Relaxed crystal structures

Li3Ta7O19 (P63/m), relaxed in HSE06:
{"group": "P6_3/m", "cell": {"a": 6.232, "c": 19.897}, "sites": [["Li", "6g", 0.5, 0, 0], ["Ta", "2b", 0, 0, 0], ["Ta", "12i", 0.0287, 0.334, 0.1549], ["O", "4e", 0, 0, 0.1634], ["O", "4f", "1/3", "2/3", 0.1407], ["O", "6h", 0.0679, 0.3606, 0.25], ["O", "12i", 0.0527, 0.2894, 0.0546], ["O", "12i", 0.0872, 0.4212, 0.6496]]}

LiTa6O15 (Pmc21), relaxed in HSE06:
{"group": "Pmc2_1", "cell": {"a": 3.855, "b": 8.979, "c": 16.842}, "sites": [["Li", "2a", 0, 0.158, 0.0027], ["Ta", "2b", 0.5, 0.0485, 0.1156], ["Ta", "2b", 0.5, 0.1843, 0.805], ["Ta", "2b", 0.5, 0.1864, 0.422], ["Ta", "2b", 0.5, 0.3153, 0.6114], ["Ta", "2b", 0.5, 0.3973, 0.9925], ["Ta", "2b", 0.5, 0.3994, 0.2311], ["O", "2a", 0, 0.0529, 0.1051], ["O", "2a", 0, 0.1774, 0.799], ["O", "2a", 0, 0.1887, 0.422], ["O", "2a", 0, 0.3146, 0.6139], ["O", "2a", 0, 0.3778, 0.9983], ["O", "2b", 0.5, 0.0035, 0.8682], ["O", "2b", 0.5, 0.1275, 0.6866], ["O", "2b", 0.5, 0.1296, 0.5372], ["O", "2b", 0.5, 0.1822, 0.0243], ["O", "2b", 0.5, 0.1998, 0.1945], ["O", "2b", 0.5, 0.3342, 0.885], ["O", "2b", 0.5, 0.3378, 0.3358], ["O", "2b", 0.5, 0.3856, 0.4935], ["O", "2b", 0.5, 0.3861, 0.732], ["O", "2b", 0.5, 0.4539, 0.1142]]}
